Relaxed structures from a DFT study of Si on C's site next to interstitial H in SiC (P63mc); 4H polytype

They can include metastable forms, forms that only their symmetry keeps from distorting, and reference structures, such as a clean host or a free molecule. Many lattices were held, and may come from another functional. Learned potentials proposed many of the starting structures, and made any amorphous part.

A supercell with the defect (47 C, 1 H and 49 Si atoms, charge -1), relaxed in r2SCAN:
97
Lattice="9.2337 5.3311 0 -9.2337 5.3311 0 0 5.3311 10.0772" pbc="T T T"
Si -4.614 2.668 0.007
Si -6.148 5.333 0.002
Si -3.074 5.33 0.009
Si 3.074 5.331 0.009
Si 6.149 5.333 0.001
Si -4.619 7.998 0.008
C -1.626 2.705 1.847
C 1.626 2.706 1.848
C -6.077 5.325 1.892
C -3.06 5.319 1.892
C 3.06 5.322 1.893
C 6.075 5.323 1.89
C 0.001 5.393 1.853
C -1.578 7.947 1.893
C -4.612 7.989 1.896
C 1.576 7.95 1.892
C 4.61 7.988 1.896
Si -0.002 10.757 1.915
Si -4.569 4.432 2.516
Si -1.495 4.446 2.531
Si 1.498 4.447 2.53
Si 4.57 4.432 2.516
Si -6.147 7.103 2.515
Si -3.092 7.069 2.517
Si 0 7.126 2.514
Si 3.093 7.071 2.518
Si 6.147 7.102 2.515
Si 0.001 2.165 2.642
Si -1.73 9.671 2.592
Si 1.729 9.674 2.593
H 0 3.635 3.173
C -1.561 4.463 4.438
C 1.562 4.463 4.436
C -6.155 7.101 4.416
C -3.085 7.102 4.417
C 0.001 7.121 4.415
C 3.087 7.103 4.417
C 6.157 7.1 4.415
C -4.62 9.766 4.414
C 4.623 9.767 4.414
C -1.578 9.753 4.469
C 1.58 9.752 4.469
C 0.002 12.464 4.504
Si -3.09 5.333 5.044
Si 0 5.338 5.037
Si 3.091 5.333 5.044
Si -4.62 7.994 5.037
Si 4.621 7.995 5.036
Si 0 10.66 5.025
Si -7.682 8.009 5.06
Si -1.549 7.988 5.051
Si 1.549 7.989 5.052
Si 7.684 8.008 5.059
Si -3.095 10.661 5.056
Si 3.095 10.662 5.056
C -0.001 5.333 6.925
C -4.617 7.998 6.927
C -1.543 7.999 6.925
C 1.541 7.999 6.926
C 4.616 7.999 6.927
C -6.139 10.662 6.923
C -3.088 10.668 6.936
C -0.001 10.659 6.926
C 3.085 10.669 6.936
C 6.138 10.662 6.923
C -1.56 13.329 6.933
C 1.558 13.33 6.934
Si -1.564 6.228 7.526
Si 1.562 6.228 7.527
Si -0.002 14.194 7.526
Si -6.15 8.891 7.565
Si -3.084 8.891 7.557
Si -0.002 8.885 7.559
Si 3.081 8.891 7.558
Si 6.147 8.891 7.565
Si -4.616 11.559 7.569
Si -1.544 11.551 7.556
Si 1.54 11.552 7.556
Si 4.613 11.558 7.569
C -1.578 6.237 9.388
C 1.576 6.236 9.39
C -3.087 8.893 9.441
C 3.085 8.894 9.442
C -1.545 11.553 9.443
C 1.544 11.554 9.444
C -0.001 14.179 9.398
C -6.153 8.89 9.458
C -0.001 8.888 9.454
C 6.151 8.89 9.458
C -4.613 11.556 9.459
C 4.611 11.557 9.458
Si -0.001 5.334 9.842
Si -1.552 7.999 10.067
Si 1.551 7.999 10.068
Si 0 10.677 10.068
Si -1.544 13.326 10.076
Si 1.543 13.327 10.076

A supercell with the defect (47 C, 1 H and 49 Si atoms, charge -1), relaxed in HSE06:
97
Lattice="9.2337 5.3311 0 -9.2337 5.3311 0 0 5.3311 10.0772" pbc="T T T"
Si -4.614 2.668 0.007
Si 4.615 2.667 0.007
Si -6.149 5.333 0.002
Si -3.074 5.33 0.008
Si 3.074 5.331 0.008
Si 6.149 5.333 0.001
C -1.625 2.707 1.849
C 1.625 2.707 1.849
C -6.076 5.325 1.893
C -3.061 5.32 1.891
C 3.06 5.323 1.893
C 6.075 5.323 1.891
C 0 5.391 1.855
C -1.579 7.947 1.893
C 1.576 7.95 1.892
C -4.612 7.989 1.896
C 4.61 7.988 1.896
Si -0.002 10.759 1.915
Si -4.568 4.432 2.516
Si -1.497 4.448 2.531
Si 1.499 4.449 2.53
Si 4.57 4.432 2.516
Si -6.148 7.103 2.516
Si -3.093 7.069 2.517
Si 0 7.127 2.515
Si 3.093 7.071 2.518
Si 6.148 7.102 2.515
Si 0.001 2.17 2.645
Si -1.732 9.67 2.593
Si 1.73 9.672 2.593
H 0.001 3.636 3.193
C -1.562 4.463 4.436
C 1.563 4.463 4.435
C -6.155 7.101 4.416
C -3.085 7.102 4.417
C 0.001 7.121 4.415
C 3.087 7.103 4.417
C 6.157 7.1 4.415
C -4.62 9.766 4.413
C 4.622 9.767 4.414
C -1.578 9.752 4.469
C 1.58 9.752 4.47
C 0.002 12.462 4.504
Si -3.091 5.333 5.044
Si 0 5.338 5.035
Si 3.092 5.333 5.044
Si -4.62 7.994 5.036
Si 4.621 7.995 5.036
Si 0.001 10.659 5.024
Si -7.682 8.009 5.058
Si -1.549 7.988 5.051
Si 1.549 7.988 5.052
Si 7.684 8.008 5.057
Si -3.095 10.661 5.056
Si 3.095 10.661 5.056
C -0.001 5.333 6.925
C -4.617 7.998 6.927
C -1.543 7.999 6.925
C 1.541 7.999 6.926
C 4.616 7.999 6.927
C -6.139 10.662 6.923
C -3.088 10.668 6.936
C -0.001 10.659 6.926
C 3.085 10.669 6.937
C 6.137 10.662 6.923
C -1.56 13.329 6.932
C 1.558 13.33 6.933
Si -1.564 6.228 7.525
Si 1.562 6.228 7.526
Si -0.002 14.194 7.524
Si -6.15 8.891 7.565
Si -3.083 8.891 7.557
Si -0.001 8.885 7.559
Si 3.08 8.891 7.557
Si 6.148 8.891 7.565
Si -4.616 11.559 7.569
Si -1.543 11.551 7.555
Si 1.54 11.552 7.556
Si 4.613 11.558 7.569
C -1.578 6.237 9.388
C 1.577 6.236 9.39
C -3.087 8.892 9.442
C 3.085 8.893 9.442
C -1.545 11.553 9.443
C 1.543 11.554 9.444
C -0.001 14.179 9.397
C -6.153 8.89 9.458
C -0.001 8.888 9.454
C 6.151 8.89 9.457
C -4.613 11.557 9.459
C 4.611 11.557 9.458
Si -0.001 5.334 9.838
Si -1.551 7.999 10.067
Si 1.55 7.999 10.068
Si 0 10.677 10.068
Si -1.544 13.326 10.075
Si 1.543 13.328 10.075

A supercell with the defect (47 C, 1 H and 49 Si atoms, charge -1), relaxed in PBEsol:
97
Lattice="9.2337 5.3311 0 -9.2337 5.3311 0 0 5.3311 10.0772" pbc="T T T"
Si -4.614 2.667 0.008
Si -6.149 5.333 0.003
Si -3.074 5.329 0.007
Si 3.074 5.331 0.008
Si 6.15 5.333 0.001
Si -4.619 7.998 0.008
C -1.624 2.707 1.85
C 1.624 2.707 1.85
C -6.076 5.327 1.892
C -3.061 5.318 1.89
C 3.06 5.322 1.892
C 6.075 5.324 1.889
C 0.001 5.392 1.855
C -1.579 7.944 1.892
C 1.576 7.948 1.891
C -4.613 7.989 1.896
C 4.61 7.987 1.897
Si -0.003 10.758 1.916
Si -4.569 4.43 2.516
Si 4.57 4.43 2.516
Si -1.499 4.452 2.53
Si 1.502 4.452 2.529
Si -6.148 7.102 2.517
Si -3.095 7.068 2.518
Si 0 7.128 2.514
Si 3.094 7.07 2.518
Si 6.148 7.1 2.516
Si 0.001 2.17 2.646
Si -1.737 9.666 2.594
Si 1.734 9.67 2.595
H 0.001 3.651 3.208
C -1.562 4.464 4.435
C 1.563 4.464 4.434
C -6.154 7.1 4.415
C -3.084 7.102 4.416
C 0.001 7.122 4.414
C 3.087 7.104 4.416
C 6.157 7.099 4.414
C -4.619 9.765 4.412
C 4.622 9.767 4.412
C -1.578 9.753 4.469
C 1.579 9.753 4.47
C 0.003 12.463 4.504
Si -3.092 5.333 5.045
Si 0.001 5.339 5.034
Si 3.094 5.334 5.044
Si -4.62 7.994 5.036
Si 4.621 7.995 5.036
Si 0.001 10.658 5.02
Si -7.68 8.01 5.057
Si -1.549 7.988 5.051
Si 1.549 7.988 5.052
Si 7.682 8.009 5.056
Si -3.096 10.661 5.056
Si 3.095 10.662 5.057
C -0.001 5.332 6.925
C -4.617 7.998 6.927
C -1.543 8 6.925
C 1.54 8 6.926
C 4.615 7.999 6.926
C -6.138 10.661 6.924
C -3.088 10.668 6.936
C -0.001 10.659 6.923
C 3.085 10.669 6.937
C 6.136 10.661 6.924
C -1.561 13.329 6.931
C 1.559 13.33 6.932
Si -1.564 6.228 7.524
Si 1.562 6.227 7.525
Si -0.002 14.193 7.521
Si -6.149 8.891 7.566
Si -3.083 8.891 7.556
Si -0.002 8.886 7.559
Si 3.08 8.891 7.557
Si 6.147 8.891 7.566
Si -4.616 11.559 7.57
Si -1.543 11.551 7.554
Si 1.539 11.551 7.555
Si 4.613 11.559 7.57
C -1.579 6.238 9.388
C 1.577 6.236 9.391
C -3.086 8.892 9.442
C 3.085 8.893 9.443
C -1.545 11.552 9.442
C 1.544 11.553 9.443
C -0.001 14.176 9.396
C -6.153 8.89 9.459
C -0.001 8.888 9.454
C 6.151 8.889 9.458
C -4.613 11.556 9.459
C 4.611 11.557 9.458
Si -0.001 5.332 9.834
Si -1.55 7.998 10.067
Si 1.55 7.998 10.068
Si 0 10.677 10.067
Si -1.543 13.325 10.076
Si 1.543 13.327 10.075

A supercell with the defect (47 C, 1 H and 49 Si atoms, charge -1), relaxed in RPBE:
97
Lattice="9.2337 5.3311 0 -9.2337 5.3311 0 0 5.3311 10.0772" pbc="T T T"
Si -4.614 2.668 0.008
Si -6.149 5.333 0.002
Si -3.074 5.33 0.008
Si 3.074 5.331 0.008
Si 6.15 5.333 0.001
Si -4.619 7.998 0.008
C -1.625 2.706 1.849
C 1.626 2.706 1.849
C -6.076 5.327 1.892
C -3.06 5.318 1.891
C 3.06 5.322 1.893
C 6.075 5.324 1.889
C 0.001 5.393 1.854
C -1.578 7.945 1.892
C 1.576 7.949 1.891
C -4.612 7.989 1.896
C 4.61 7.987 1.897
Si -0.003 10.759 1.917
Si -4.569 4.43 2.516
Si 4.57 4.431 2.517
Si -1.498 4.45 2.531
Si 1.5 4.45 2.53
Si -6.148 7.102 2.516
Si -3.094 7.069 2.518
Si 0 7.128 2.515
Si 3.094 7.071 2.519
Si 6.148 7.1 2.516
Si 0.001 2.169 2.645
Si -1.734 9.668 2.593
Si 1.732 9.671 2.594
H 0.001 3.644 3.196
C -1.563 4.464 4.437
C 1.564 4.464 4.435
C -6.155 7.101 4.415
C -3.085 7.102 4.416
C 0.001 7.121 4.414
C 3.087 7.104 4.417
C 6.157 7.1 4.414
C -4.619 9.766 4.412
C 4.622 9.767 4.413
C -1.578 9.753 4.469
C 1.579 9.752 4.47
C 0.003 12.462 4.505
Si -3.092 5.333 5.045
Si 0 5.338 5.034
Si 3.094 5.334 5.044
Si -4.62 7.994 5.036
Si 4.622 7.995 5.036
Si 0.001 10.658 5.02
Si -7.681 8.01 5.057
Si -1.549 7.987 5.051
Si 1.549 7.987 5.052
Si 7.683 8.009 5.057
Si -3.095 10.661 5.056
Si 3.095 10.662 5.056
C -0.001 5.332 6.926
C -4.617 7.998 6.927
C -1.543 8 6.925
C 1.54 8 6.926
C 4.615 7.999 6.927
C -6.138 10.661 6.924
C -3.088 10.669 6.936
C -0.001 10.659 6.923
C 3.085 10.669 6.937
C 6.137 10.661 6.924
C -1.561 13.329 6.932
C 1.559 13.33 6.933
Si -1.564 6.228 7.524
Si 1.561 6.227 7.525
Si -0.002 14.193 7.523
Si -6.149 8.891 7.566
Si -3.083 8.891 7.556
Si -0.002 8.886 7.559
Si 3.08 8.891 7.557
Si 6.147 8.891 7.566
Si -4.616 11.559 7.57
Si -1.543 11.551 7.554
Si 1.539 11.551 7.555
Si 4.613 11.559 7.57
C -1.579 6.238 9.389
C 1.577 6.236 9.391
C -3.086 8.892 9.441
C 3.085 8.893 9.442
C -1.545 11.553 9.442
C 1.544 11.553 9.443
C -0.001 14.177 9.397
C -6.153 8.89 9.458
C -0.001 8.888 9.454
C 6.151 8.89 9.458
C -4.613 11.557 9.459
C 4.611 11.557 9.458
Si -0.001 5.332 9.837
Si -1.55 7.998 10.066
Si 1.55 7.998 10.067
Si 0 10.677 10.067
Si -1.543 13.326 10.076
Si 1.543 13.327 10.075
